Relaxed structures from a DFT study of the N vacancy at the threading screw (c-type) dislocation in GaN (P63mc)

They can include metastable forms and reference structures, such as a clean host or a free molecule. Learned potentials proposed many of the starting structures, and made any amorphous part.

The defect in the dipole's cell (Ga336N335, charge -2, net moment 1 μB), relaxed in r2SCAN:
671
Lattice="17.5781 -19.2567 2.5678 20.6375 19.2567 -2.5087 0 0 10.3674" pbc="T T T"
N 15.404 13.263 -1.404
N 16.976 10.524 -1.348
N 23.314 10.561 -1.306
N 24.896 13.326 -1.288
N 20.139 10.554 -1.247
N 18.547 13.317 -1.189
N 21.722 13.324 -1.158
N 23.296 16.092 -0.982
Ga 13.752 8.698 -0.933
Ga 26.526 8.717 -0.89
N 20.124 16.086 -0.934
Ga 15.354 11.439 -0.811
Ga 15.348 5.952 -0.671
Ga 24.934 5.97 -0.691
Ga 16.947 8.701 -0.693
Ga 23.335 8.721 -0.674
Ga 24.926 11.471 -0.732
Ga 20.139 8.718 -0.606
Ga 18.534 11.466 -0.624
Ga 21.731 11.47 -0.598
Ga 16.928 14.221 -0.576
Ga 18.547 5.963 -0.521
Ga 21.741 5.973 -0.526
Ga 20.123 14.217 -0.455
Ga 23.319 14.22 -0.505
Ga 23.337 3.23 -0.371
Ga 16.956 3.215 -0.34
Ga 20.15 3.223 -0.297
N 4.254 3.239 -0.246
Ga 18.519 16.967 -0.219
Ga 21.704 16.966 -0.212
Ga 12.197 0.464 0.015
Ga 15.383 0.47 -0.019
Ga 18.566 0.471 -0.014
Ga 21.737 0.477 -0.018
N 7.497 3.228 0.056
N 32.811 3.203 0.059
N 9.264 0.389 0.231
Ga 2.635 2.288 0.242
Ga 23.376 -2.272 0.337
Ga 5.83 2.285 0.356
Ga 34.462 2.27 0.434
Ga 13.823 -2.281 0.476
Ga 26.558 -2.269 0.547
N 9.054 5.947 0.492
N 31.227 5.954 0.492
Ga 24.975 -5.028 0.734
N 29.567 3.156 0.664
N 10.621 8.702 0.676
N 29.657 8.727 0.74
N 8.948 -3.146 0.777
Ga 31.254 2.179 0.751
N 10.74 3.214 0.8
N 7.43 -5.927 0.922
Ga 12.242 -5.023 0.907
Ga 10.633 -2.244 0.937
Ga 9.052 2.386 0.869
Ga 7.396 5.032 0.867
Ga 32.869 5.003 0.875
N 28.067 5.954 0.927
N 12.223 5.946 0.959
N 13.793 8.704 1.023
Ga 10.649 -7.774 1.145
Ga 28.12 -5.068 1.138
N 31.514 -3.291 1.1
Ga 8.988 7.78 1.135
N 26.489 8.728 1.066
N 15.378 11.471 1.143
N 24.9 11.495 1.224
N 5.816 -3.166 1.32
Ga 29.792 -2.433 1.257
N 26.458 3.194 1.306
Ga 29.708 4.973 1.322
N 15.372 5.926 1.286
N 24.897 5.963 1.264
N 16.961 8.701 1.261
N 20.136 8.715 1.348
N 23.313 8.725 1.281
N 18.546 11.478 1.33
Ga 29.741 -7.797 1.415
Ga 9.062 -4.987 1.364
N 13.8 3.14 1.428
Ga 10.586 5.027 1.381
N 18.55 5.941 1.434
N 21.727 5.954 1.428
N 21.722 11.484 1.356
N 16.957 14.252 1.378
Ga 7.477 -7.776 1.5
N 34.539 -3.16 1.537
Ga 12.166 7.793 1.52
Ga 28.118 7.784 1.545
N 20.129 14.242 1.499
N 23.306 14.252 1.451
N 16.969 3.171 1.617
N 23.312 3.192 1.585
Ga 13.749 10.554 1.626
Ga 31.35 -5.083 1.673
N 7.167 -0.373 1.667
N 27.901 0.367 1.681
N 20.145 3.185 1.659
Ga 26.523 10.557 1.716
N 18.528 17.001 1.735
N 21.707 17.001 1.744
Ga 5.875 -5.035 1.788
N 4.173 -0.392 1.814
Ga 26.526 5.048 1.801
Ga 15.346 7.792 1.826
Ga 24.931 7.807 1.841
Ga 15.328 13.313 1.821
Ga 7.396 -2.255 1.892
N 1.041 -0.409 1.869
N 32.947 -0.329 1.932
N 15.406 0.398 1.937
N 18.571 0.422 1.942
N 21.731 0.428 1.938
N 24.863 0.414 1.893
Ga 28.058 2.252 1.85
Ga 13.754 5.033 1.856
Ga 16.937 10.55 1.882
Ga 23.33 10.56 1.924
Ga 24.924 13.315 1.939
N 36.106 -0.403 1.952
N 12.249 0.293 1.97
Ga 12.231 2.223 2.046
Ga 18.542 7.8 1.986
Ga 21.737 7.808 1.991
Ga 20.131 10.556 1.982
Ga 18.517 13.309 2.038
Ga 16.952 5.047 2.084
Ga 20.147 5.055 2.146
Ga 23.34 5.06 2.064
Ga 21.722 13.306 2.071
Ga 4.248 -2.282 2.195
N 20.19 -2.327 2.237
Ga 32.915 -2.247 2.158
Ga 24.926 2.307 2.235
N 2.631 2.352 2.198
Ga 23.313 16.056 2.245
N 15.409 -16.02 2.334
N 18.619 -16.02 2.265
N 17.007 -2.335 2.265
N 23.373 -2.332 2.297
Ga 8.808 0.346 2.308
Ga 15.382 2.292 2.305
N 5.811 2.378 2.306
Ga 20.105 16.049 2.292
N 13.832 -2.358 2.428
Ga 18.564 2.303 2.379
Ga 21.748 2.309 2.368
N 34.477 2.364 2.391
N 17.009 -13.284 2.515
N 20.217 -13.285 2.514
N 18.606 -5.071 2.471
N 21.798 -5.071 2.506
N 26.563 -2.345 2.509
N 18.611 -10.547 2.606
N 17.01 -7.811 2.627
N 20.209 -7.81 2.604
N 15.414 -5.078 2.579
Ga 2.609 0.462 2.601
Ga 5.721 0.473 2.589
N 13.796 -13.288 2.675
N 23.427 -13.294 2.687
N 21.815 -10.551 2.675
N 15.406 -10.548 2.692
N 23.407 -7.813 2.732
N 24.988 -5.072 2.69
Ga 13.844 -0.456 2.745
Ga 16.999 -0.451 2.686
Ga 20.165 -0.445 2.679
Ga 23.322 -0.439 2.689
Ga 26.448 -0.421 2.702
Ga 34.509 0.454 2.741
Ga 37.672 0.458 2.691
N 31.288 2.484 2.703
Ga 17.018 -16.971 2.824
N 13.811 -7.814 2.797
Ga 29.383 -0.434 2.809
N 8.969 2.272 2.825
N 7.426 5.059 2.821
N 32.874 5.123 2.824
N 25.014 -10.561 2.9
N 12.199 -10.539 2.92
N 12.23 -5.089 2.86
N 10.678 -2.42 2.897
N 26.593 -7.816 3.005
Ga 18.609 -3.201 2.961
Ga 21.787 -3.196 2.984
Ga 31.418 0.581 3.022
Ga 4.207 3.212 2.981
Ga 15.42 -14.225 3.147
Ga 18.609 -14.22 3.07
Ga 21.795 -14.221 3.149
N 10.608 -7.771 3.102
N 28.162 -5.078 3.094
Ga 15.44 -3.208 3.059
Ga 24.966 -3.182 3.131
Ga 10.717 -0.534 3.104
N 9.034 7.765 3.093
Ga 17.017 -11.47 3.244
Ga 20.202 -11.466 3.238
Ga 17.025 -5.96 3.196
Ga 20.204 -5.954 3.165
N 29.75 -2.416 3.174
Ga 15.43 -8.719 3.344
Ga 18.613 -8.712 3.251
Ga 21.795 -8.71 3.309
Ga 23.382 -5.95 3.279
N 9.008 -4.992 3.325
Ga 7.38 3.18 3.269
Ga 32.911 3.243 3.285
N 10.631 4.972 3.343
N 29.656 5.054 3.278
Ga 13.827 -11.473 3.399
Ga 23.384 -11.47 3.394
N 29.782 -7.79 3.372
Ga 13.851 -5.975 3.382
Ga 12.3 -3.24 3.362
Ga 24.971 -8.717 3.516
N 7.433 -7.756 3.457
N 12.208 7.753 3.478
N 28.073 7.796 3.502
Ga 12.237 -8.71 3.575
Ga 26.539 -5.96 3.567
N 31.371 -5.009 3.62
Ga 28.123 -3.201 3.586
N 13.791 10.531 3.582
Ga 10.648 -11.485 3.692
Ga 10.653 -5.937 3.728
N 5.843 -4.982 3.746
Ga 8.983 5.928 3.716
Ga 31.302 5.953 3.715
N 26.488 10.564 3.672
Ga 28.151 -8.707 3.841
N 28.029 2.3 3.778
N 13.8 4.988 3.814
N 26.471 5.044 3.757
N 15.379 7.766 3.781
N 24.898 7.803 3.796
N 16.963 10.542 3.834
N 15.375 13.313 3.771
Ga 9.062 -8.704 3.905
N 7.427 -2.173 3.851
Ga 29.706 3.206 3.876
N 18.553 7.784 3.939
N 21.726 7.796 3.945
Ga 10.576 8.705 3.903
N 20.136 10.557 3.936
N 23.311 10.564 3.879
N 24.894 13.328 3.895
Ga 29.725 -5.939 3.989
Ga 9.077 -3.168 3.982
N 12.245 2.18 3.991
Ga 10.568 3.141 3.993
N 16.97 5.015 4.039
N 23.312 5.037 4.018
Ga 29.705 8.716 3.966
N 18.538 13.321 3.994
N 21.717 13.327 4.026
Ga 7.475 -5.936 4.149
N 32.929 -2.199 4.113
N 20.143 5.029 4.1
N 4.252 -2.235 4.151
N 24.896 2.274 4.189
Ga 12.158 5.937 4.186
Ga 28.125 5.955 4.152
Ga 13.752 8.708 4.25
N 20.109 16.089 4.248
N 23.29 16.093 4.202
Ga 31.236 -3.129 4.291
N 15.385 2.25 4.26
N 18.562 2.267 4.334
N 21.735 2.275 4.323
Ga 26.527 8.719 4.292
Ga 15.34 11.472 4.363
Ga 5.892 -3.18 4.545
N 5.852 0.533 4.521
Ga 26.548 3.229 4.533
Ga 15.348 5.955 4.513
Ga 24.937 5.976 4.493
Ga 16.942 8.712 4.488
Ga 23.334 8.723 4.51
Ga 24.925 11.472 4.451
N 16.976 -0.487 4.641
N 20.159 -0.481 4.633
N 23.327 -0.48 4.643
N 2.653 0.501 4.554
N 37.691 0.497 4.645
Ga 20.137 8.72 4.577
Ga 18.53 11.47 4.559
Ga 21.728 11.471 4.585
Ga 16.92 14.226 4.605
Ga 34.458 -3.187 4.744
N 13.776 -0.505 4.701
N 26.462 -0.484 4.666
Ga 28.25 0.373 4.744
N 34.532 0.506 4.697
Ga 13.747 3.204 4.65
Ga 18.547 5.967 4.662
Ga 21.743 5.974 4.657
Ga 20.118 14.218 4.728
Ga 23.317 14.22 4.679
N 17.025 -16.91 4.781
Ga 16.959 3.216 4.843
Ga 23.351 3.23 4.81
N 18.597 -3.224 4.916
N 21.801 -3.224 4.941
Ga 7.506 -0.407 4.905
N 31.424 0.671 4.928
N 4.255 3.24 4.938
Ga 20.156 3.224 4.887
N 18.615 -14.17 5.024
N 15.391 -3.228 5.015
Ga 4.259 -0.452 5.048
Ga 18.5 16.965 4.96
Ga 21.695 16.965 4.971
N 15.421 -14.165 5.102
N 21.807 -14.167 5.102
N 20.209 -5.963 5.119
N 25.016 -3.227 5.093
Ga 1.06 -0.461 5.099
N 10.465 -0.404 5.085
Ga 24.932 0.499 5.129
N 17.014 -11.433 5.197
N 20.213 -11.437 5.191
N 18.611 -8.699 5.205
N 17.005 -5.961 5.15
N 23.415 -5.968 5.237
Ga 36.094 -0.465 5.181
Ga 32.882 -0.41 5.2
Ga 12.198 0.465 5.198
Ga 15.387 0.471 5.165
Ga 18.574 0.473 5.171
Ga 21.755 0.48 5.168
N 7.497 3.228 5.24
N 32.882 3.317 5.239
N 23.413 -11.451 5.348
N 15.409 -8.693 5.297
N 21.814 -8.706 5.263
N 13.796 -5.957 5.338
N 12.167 -3.203 5.325
N 13.816 -11.42 5.352
N 9.263 0.388 5.415
Ga 2.637 2.288 5.426
Ga 18.611 -16.047 5.494
N 12.202 -8.692 5.531
N 25.016 -8.721 5.472
N 26.618 -5.96 5.524
Ga 17.009 -2.28 5.494
Ga 20.199 -2.277 5.465
Ga 23.395 -2.264 5.523
Ga 5.83 2.285 5.54
Ga 15.434 -16.047 5.564
N 10.615 -11.447 5.647
N 28.292 -3.155 5.569
Ga 34.468 2.285 5.607
Ga 17.021 -13.295 5.745
Ga 20.2 -13.293 5.743
N 10.59 -5.931 5.687
Ga 18.613 -5.031 5.7
Ga 21.801 -5.026 5.736
Ga 13.825 -2.28 5.659
Ga 26.592 -2.236 5.712
N 9.054 5.946 5.676
N 31.245 5.989 5.677
Ga 18.613 -10.539 5.837
N 28.2 -8.73 5.798
Ga 20.207 -7.784 5.835
Ga 15.427 -5.034 5.808
N 29.626 3.242 5.837
Ga 13.848 -13.279 5.902
Ga 23.38 -13.301 5.914
Ga 15.432 -10.535 5.921
Ga 21.796 -10.541 5.905
N 9.021 -8.695 5.861
Ga 17.022 -7.785 5.857
N 29.792 -5.959 5.943
Ga 24.984 -5.013 5.926
Ga 31.332 2.307 5.908
N 10.621 8.698 5.859
N 29.658 8.738 5.924
Ga 13.834 -7.787 6.027
Ga 23.393 -7.784 5.962
N 8.948 -3.145 5.961
N 10.74 3.213 5.984
Ga 24.982 -10.552 6.129
Ga 12.242 -10.539 6.146
N 7.429 -5.925 6.106
Ga 12.243 -5.021 6.091
Ga 10.634 -2.243 6.12
Ga 9.052 2.385 6.052
Ga 7.396 5.031 6.051
Ga 32.899 5.062 6.069
N 12.224 5.943 6.143
N 28.072 5.97 6.11
Ga 26.572 -7.776 6.233
N 13.795 8.694 6.206
N 26.488 8.732 6.249
Ga 10.65 -7.77 6.328
Ga 28.162 -4.969 6.299
N 31.351 -3.135 6.266
Ga 8.988 7.779 6.318
N 15.395 11.437 6.318
N 24.912 5.951 6.449
N 16.967 8.687 6.442
N 24.9 11.495 6.407
Ga 9.062 -4.986 6.548
N 5.813 -3.165 6.504
N 26.512 3.166 6.49
Ga 29.723 5.021 6.511
N 15.375 5.921 6.47
N 20.141 8.708 6.532
N 23.318 8.72 6.465
N 18.555 11.468 6.514
N 21.727 11.48 6.539
Ga 29.738 -7.776 6.6
N 13.802 3.138 6.612
Ga 10.585 5.025 6.564
N 18.556 5.934 6.617
N 21.735 5.947 6.612
N 16.978 14.233 6.563
N 23.31 14.252 6.634
Ga 7.477 -7.774 6.683
N 34.506 -3.159 6.705
Ga 29.758 -2.135 6.724
N 28.304 0.339 6.743
Ga 12.166 7.789 6.703
Ga 28.117 7.794 6.729
N 20.14 14.239 6.682
Ga 31.314 -4.997 6.801
N 16.974 3.167 6.801
N 20.158 3.179 6.843
N 23.343 3.179 6.769
Ga 13.758 10.54 6.808
N 7.165 -0.372 6.851
Ga 28.17 2.269 6.944
Ga 26.523 10.559 6.899
N 18.557 17 6.914
N 21.718 17.002 6.925
Ga 5.874 -5.034 6.971
N 4.167 -0.392 6.998
Ga 13.755 5.03 7.04
Ga 26.546 5.035 6.981
Ga 15.349 7.786 7.009
Ga 24.936 7.8 7.024
Ga 15.37 13.256 7.007
Ga 7.395 -2.254 7.076
N 1.028 -0.409 7.054
N 36.07 -0.405 7.139
N 15.413 0.397 7.121
N 18.587 0.42 7.126
N 21.774 0.423 7.124
N 24.976 0.407 7.087
Ga 16.951 10.529 7.064
Ga 23.334 10.556 7.107
Ga 24.927 13.314 7.123
N 32.872 -0.37 7.164
N 29.534 -0.29 7.217
N 12.252 0.292 7.153
Ga 12.233 2.222 7.23
Ga 23.35 5.051 7.247
Ga 18.548 7.792 7.169
Ga 21.742 7.802 7.174
Ga 20.138 10.549 7.166
Ga 18.536 13.295 7.223
Ga 32.889 -2.272 7.343
Ga 16.955 5.044 7.268
Ga 20.153 5.05 7.33
Ga 21.73 13.302 7.255
N 18.624 -16.018 7.449
Ga 4.245 -2.282 7.378
N 17.015 -2.334 7.449
N 20.207 -2.326 7.421
Ga 24.966 2.301 7.426
N 2.624 2.35 7.382
Ga 23.32 16.056 7.428
N 15.425 -16.01 7.52
N 23.414 -2.331 7.481
Ga 8.807 0.345 7.492
Ga 15.385 2.291 7.489
N 5.808 2.377 7.489
Ga 20.125 16.046 7.477
N 13.836 -2.358 7.611
Ga 18.572 2.301 7.563
Ga 21.767 2.305 7.551
N 34.447 2.348 7.569
N 17.017 -13.278 7.7
N 20.22 -13.282 7.698
N 18.613 -5.068 7.654
N 21.81 -5.066 7.69
N 26.663 -2.369 7.688
N 18.615 -10.543 7.79
N 17.015 -7.804 7.81
N 20.214 -7.806 7.788
N 15.419 -5.075 7.762
Ga 26.617 -0.439 7.828
Ga 2.6 0.46 7.785
Ga 5.717 0.472 7.773
N 23.428 -13.292 7.87
N 13.822 -13.249 7.859
N 15.417 -10.534 7.875
N 21.818 -10.547 7.859
N 23.413 -7.806 7.916
N 25.009 -5.061 7.88
Ga 13.847 -0.456 7.928
Ga 17.009 -0.45 7.869
Ga 20.189 -0.444 7.86
Ga 23.385 -0.437 7.869
Ga 34.465 0.446 7.922
Ga 31.235 0.502 7.91
Ga 37.651 0.454 7.874
N 31.222 2.413 7.893
Ga 17.024 -16.97 8.009
N 13.815 -7.808 7.981
N 12.232 -5.087 8.043
N 8.967 2.271 8.008
N 7.424 5.057 8.004
N 32.852 5.079 8.026
N 25.017 -10.558 8.084
N 12.207 -10.524 8.103
Ga 18.62 -3.197 8.144
N 10.68 -2.419 8.08
N 26.602 -7.812 8.186
Ga 15.445 -3.206 8.242
Ga 21.811 -3.189 8.166
Ga 4.203 3.21 8.164
Ga 15.427 -14.217 8.33
Ga 18.613 -14.219 8.254
Ga 21.796 -14.221 8.332
N 10.61 -7.766 8.285
Ga 20.212 -5.949 8.348
N 28.211 -5.083 8.254
Ga 25.021 -3.165 8.317
Ga 10.719 -0.533 8.287
N 9.032 7.76 8.276
Ga 17.022 -11.465 8.428
Ga 20.205 -11.464 8.422
Ga 18.617 -8.708 8.435
Ga 17.03 -5.955 8.38
Ga 15.436 -8.71 8.528
Ga 21.799 -8.706 8.492
Ga 23.396 -5.941 8.463
N 9.009 -4.99 8.509
Ga 12.303 -3.238 8.545
Ga 7.378 3.178 8.453
Ga 32.859 3.184 8.467
N 10.63 4.969 8.526
N 29.636 5.02 8.477
Ga 23.386 -11.469 8.576
Ga 13.84 -11.45 8.585
N 7.433 -7.753 8.641
N 29.788 -7.807 8.557
Ga 13.854 -5.97 8.566
Ga 24.977 -8.713 8.697
Ga 26.568 -5.953 8.738
N 29.966 -2.464 8.667
N 12.207 7.747 8.662
N 28.07 7.79 8.687
Ga 12.24 -8.7 8.759
N 31.43 -5.105 8.758
Ga 28.22 -3.242 8.811
N 13.796 10.517 8.765
Ga 10.653 -11.462 8.876
Ga 10.654 -5.934 8.912
N 5.844 -4.981 8.93
N 27.97 2.208 8.921
N 26.468 5.028 8.937
Ga 8.981 5.924 8.9
Ga 31.285 5.932 8.903
N 26.488 10.561 8.856
Ga 28.153 -8.712 9.025
N 7.429 -2.172 9.035
N 13.799 4.986 8.998
N 15.381 7.761 8.966
N 24.899 7.797 8.978
Ga 9.062 -8.697 9.089
Ga 29.652 3.16 9.071
N 18.557 7.777 9.123
N 21.727 7.794 9.128
Ga 10.574 8.696 9.088
Ga 29.756 -5.962 9.17
Ga 9.079 -3.166 9.166
N 12.243 2.179 9.175
Ga 10.566 3.139 9.176
N 16.969 5.013 9.222
N 23.308 5.033 9.201
Ga 29.703 8.71 9.151
Ga 7.476 -5.934 9.332
N 4.257 -2.234 9.334
N 33.013 -2.246 9.297
N 20.142 5.027 9.283
Ga 28.117 5.95 9.34
N 15.383 2.249 9.443
N 24.875 2.264 9.378
Ga 12.157 5.933 9.37
Ga 31.444 -3.329 9.533
N 18.557 2.266 9.517
N 21.726 2.272 9.505
Ga 5.895 -3.179 9.728
N 2.653 0.502 9.737
N 5.852 0.534 9.705
Ga 26.529 3.218 9.716
Ga 29.849 -0.813 9.769
N 16.971 -0.489 9.823
N 20.147 -0.485 9.813
N 23.296 -0.493 9.817
N 26.378 -0.542 9.775
N 37.688 0.497 9.826
Ga 13.745 3.202 9.834
Ga 34.521 -3.214 9.947
N 13.774 -0.506 9.885
N 31.336 0.452 9.896
N 34.524 0.503 9.869
N 17.012 -16.914 9.966
N 18.591 -3.227 10.099
N 21.788 -3.23 10.121
Ga 7.506 -0.406 10.088
Ga 27.979 0.451 10.088
N 18.609 -14.174 10.208
N 15.388 -3.23 10.198
Ga 4.26 -0.451 10.231
N 15.41 -14.176 10.285
N 21.803 -14.17 10.285
N 17.002 -5.965 10.334
N 20.204 -5.967 10.302
N 24.99 -3.238 10.275
Ga 1.061 -0.46 10.282
Ga 32.914 -0.46 10.334
N 10.464 -0.405 10.268
Ga 24.887 0.482 10.301
N 17.008 -11.439 10.381
N 20.209 -11.44 10.375
N 18.608 -8.703 10.388
N 21.809 -8.71 10.446
N 23.405 -5.976 10.418
Ga 36.095 -0.467 10.364
N 23.408 -11.457 10.53
N 13.808 -11.437 10.541
N 15.405 -8.7 10.482
N 13.794 -5.96 10.523
N 12.165 -3.204 10.509
Ga 20.191 -2.279 10.647
Ga 15.411 -16.06 10.744
Ga 18.601 -16.051 10.677
N 12.199 -8.699 10.716
N 25.004 -8.738 10.653
N 26.591 -6.008 10.696
N 28.167 -3.311 10.744
Ga 17.005 -2.282 10.678
N 10.609 -11.463 10.834
Ga 17.012 -13.302 10.928
Ga 20.195 -13.297 10.927
N 10.59 -5.934 10.871
Ga 18.609 -5.033 10.884
Ga 21.795 -5.031 10.918
Ga 18.608 -10.544 11.02
N 9.02 -8.7 11.046
N 28.196 -8.741 10.983
Ga 17.018 -7.789 11.041
Ga 20.203 -7.787 11.018
Ga 15.424 -5.037 10.993
Ga 13.831 -13.302 11.089
Ga 23.377 -13.306 11.097
Ga 15.425 -10.545 11.106
Ga 21.793 -10.545 11.088
Ga 23.387 -7.79 11.144
N 29.797 -5.978 11.133
Ga 13.831 -7.791 11.211
Ga 24.976 -10.563 11.312
Ga 12.236 -10.549 11.331
Ga 26.556 -7.806 11.416
